Relaxed structures: Fd-3m LiZn(110) on Cmcm V2B3(010)

2 cells of LiZn(110) on 6 of V2B3(010), with [001] along [100]; the film is strained by +3.6% and −0.6% in the plane and +0.3% along its normal. The learned potential PET-MAD placed the film on the substrate, for up to three pairs of terminations. DFT then relaxed up to 6 Å on each side of the interface, with the rest of the substrate held and the rest of the film rigid, and the same atoms of each slab alone.

The interface (72 B, 24 Li, 48 V and 24 Zn atoms), relaxed in r2SCAN+rVV10:
168
Lattice="0 6.0405 0 -8.9044 0 0 0 0 43.2" pbc="T T F"
V -8.161 1.508 6.932
V -5.193 1.508 6.932
V -2.225 1.508 6.932
V -8.161 4.529 6.932
V -5.193 4.529 6.932
V -2.225 4.529 6.932
B -6.676 3.015 7.443
B -3.708 3.015 7.443
B -0.739 3.015 7.443
B -6.676 6.035 7.443
B -3.708 6.035 7.443
B -0.739 6.035 7.443
B -8.162 -0.001 8.412
B -5.193 -0.001 8.412
B -2.225 -0.001 8.412
B -8.162 3.02 8.412
B -5.193 3.02 8.412
B -2.225 3.02 8.412
V -6.678 1.511 9.319
V -3.71 1.511 9.319
V -0.742 1.511 9.319
V -6.678 4.531 9.319
V -3.71 4.531 9.319
V -0.742 4.531 9.319
B -8.162 3.019 10.145
B -5.194 3.019 10.145
B -2.226 3.019 10.145
B -8.162 6.04 10.145
B -5.194 6.04 10.145
B -2.226 6.04 10.145
B -6.678 0 11.002
B -3.71 0 11.002
B -0.742 0 11.002
B -6.678 3.02 11.002
B -3.71 3.02 11.002
B -0.742 3.02 11.002
V -8.162 1.51 11.863
V -5.194 1.51 11.863
V -2.226 1.51 11.863
V -8.162 4.53 11.863
V -5.194 4.53 11.863
V -2.226 4.53 11.863
B -6.678 0 12.727
B -3.71 0 12.727
B -0.742 0 12.727
B -6.678 3.02 12.727
B -3.71 3.02 12.727
B -0.742 3.02 12.727
B -8.162 0 13.667
B -5.194 0 13.667
B -2.226 0 13.667
B -8.162 3.02 13.667
B -5.194 3.02 13.667
B -2.226 3.02 13.667
V -6.678 1.51 14.329
V -3.71 1.51 14.329
V -0.742 1.51 14.329
V -6.678 4.53 14.329
V -3.71 4.53 14.329
V -0.742 4.53 14.329
V -8.162 0 15.974
V -5.194 0 15.974
V -2.226 0 15.974
V -8.162 3.02 15.974
V -5.194 3.02 15.974
V -2.226 3.02 15.974
B -6.678 1.51 16.636
B -3.71 1.51 16.636
B -0.742 1.51 16.636
B -6.678 4.53 16.636
B -3.71 4.53 16.636
B -0.742 4.53 16.636
B -8.162 1.51 17.576
B -5.194 1.51 17.576
B -2.226 1.51 17.576
B -8.162 4.53 17.576
B -5.194 4.53 17.576
B -2.226 4.53 17.576
V -6.678 0 18.439
V -3.71 0 18.439
V -0.742 0 18.439
V -6.678 3.02 18.439
V -3.71 3.02 18.439
V -0.742 3.02 18.439
B -8.161 1.509 19.299
B -5.195 1.509 19.297
B -2.224 1.509 19.295
B -8.161 4.53 19.297
B -5.195 4.53 19.297
B -2.224 4.53 19.297
B -6.679 1.51 20.166
B -3.708 1.509 20.16
B -0.742 1.509 20.164
B -6.678 4.529 20.166
B -3.709 4.529 20.159
B -0.74 4.529 20.163
V -2.223 0 21.001
V -8.162 3.021 21.012
V -5.194 3.021 21.007
V -2.224 3.017 21.001
V -8.163 6.037 21.012
V -5.193 6.036 21.009
B -6.679 1.511 21.91
B -3.703 1.507 21.897
B -0.745 1.511 21.907
B -6.68 4.527 21.905
B -3.708 4.527 21.895
B -0.738 4.524 21.905
B -8.161 1.515 22.821
B -5.196 1.51 22.811
B -5.189 4.524 22.834
B -2.222 4.528 22.818
B -2.222 1.508 22.858
B -8.166 4.522 22.853
V -3.694 3.014 23.42
V -6.687 6.033 23.435
V -3.702 6.039 23.425
V -0.735 6.038 23.433
V -6.678 3.025 23.478
V -0.753 3.018 23.452
Zn -4.983 1.478 25.095
Li -4.94 4.544 25.14
Zn -2.294 4.537 25.12
Zn -8.323 1.471 25.159
Li -2.216 1.461 25.218
Li -8.503 4.579 25.349
Zn -6.614 3.072 26.011
Li -6.591 5.969 26.085
Li -3.951 3.076 27.104
Zn -3.98 6.028 27.055
Li -8.552 3.035 27.637
Zn -1.764 4.705 27.617
Zn -8.466 0.1 27.736
Li -1.809 1.498 27.809
Li -6.067 1.515 27.961
Zn -6.181 4.517 27.952
Li -3.95 4.637 29.568
Zn -3.919 1.624 29.707
Zn -8.412 1.584 29.844
Zn -1.712 3.13 29.799
Li -8.38 4.576 29.84
Li -1.668 0.048 29.922
Li -6.199 0.064 30.01
Zn -6.163 3.088 29.96
Zn -8.402 0.098 32.007
Zn -3.95 0.098 32.007
Li -6.175 1.614 31.97
Li -1.722 1.614 31.97
Li -8.4 3.053 31.968
Li -3.948 3.053 31.968
Zn -6.174 4.569 32.008
Zn -1.722 4.569 32.008
Li -6.177 0.152 34.012
Li -1.724 0.152 34.012
Li -8.402 4.513 34.007
Li -3.95 4.513 34.007
Zn -8.405 1.62 34.179
Zn -3.953 1.62 34.179
Zn -6.177 3.049 34.18
Zn -1.725 3.049 34.18
Zn -6.175 4.729 36.087
Zn -1.722 4.729 36.087
Zn -8.402 5.977 36.083
Zn -3.95 5.977 36.083
Li -6.176 1.454 36.373
Li -1.724 1.454 36.373
Li -8.4 3.21 36.368
Li -3.948 3.21 36.368

The strained slab of Fd-3m LiZn(110) alone (24 Li and 24 Zn atoms), relaxed in r2SCAN+rVV10:
48
Lattice="0 6.0405 0 -8.9044 0 0 0 0 24" pbc="T T F"
Li -6.138 0.161 6.534
Li -1.685 0.161 6.534
Li -8.364 4.438 6.532
Li -3.912 4.438 6.532
Zn -8.364 1.667 6.837
Zn -3.912 1.667 6.837
Zn -6.138 2.932 6.839
Zn -1.685 2.932 6.839
Zn -6.138 4.604 8.72
Zn -1.686 4.604 8.72
Zn -8.364 6.035 8.718
Zn -3.912 6.035 8.718
Li -6.138 1.449 8.905
Li -1.686 1.449 8.905
Li -8.364 3.149 8.902
Li -3.912 3.149 8.902
Zn -8.364 1.493 10.911
Zn -3.911 1.493 10.911
Zn -6.137 3.106 10.912
Zn -1.685 3.106 10.912
Li -8.363 4.614 10.987
Li -3.911 4.614 10.987
Li -6.137 6.025 10.989
Li -1.685 6.025 10.989
Li -6.138 1.58 13.034
Li -1.686 1.58 13.034
Li -8.364 3.019 13.032
Li -3.912 3.019 13.032
Zn -8.366 0.064 13.071
Zn -3.914 0.064 13.071
Zn -6.138 4.535 13.071
Zn -1.686 4.535 13.071
Li -6.141 0.118 15.076
Li -1.688 0.118 15.076
Li -8.366 4.48 15.071
Li -3.913 4.48 15.071
Zn -8.368 1.586 15.243
Zn -3.916 1.586 15.243
Zn -6.141 3.015 15.244
Zn -1.689 3.015 15.244
Zn -8.365 5.943 17.147
Zn -3.913 5.943 17.147
Zn -6.138 4.695 17.151
Zn -1.686 4.695 17.151
Li -6.139 1.42 17.436
Li -1.687 1.42 17.436
Li -8.364 3.177 17.432
Li -3.912 3.177 17.432
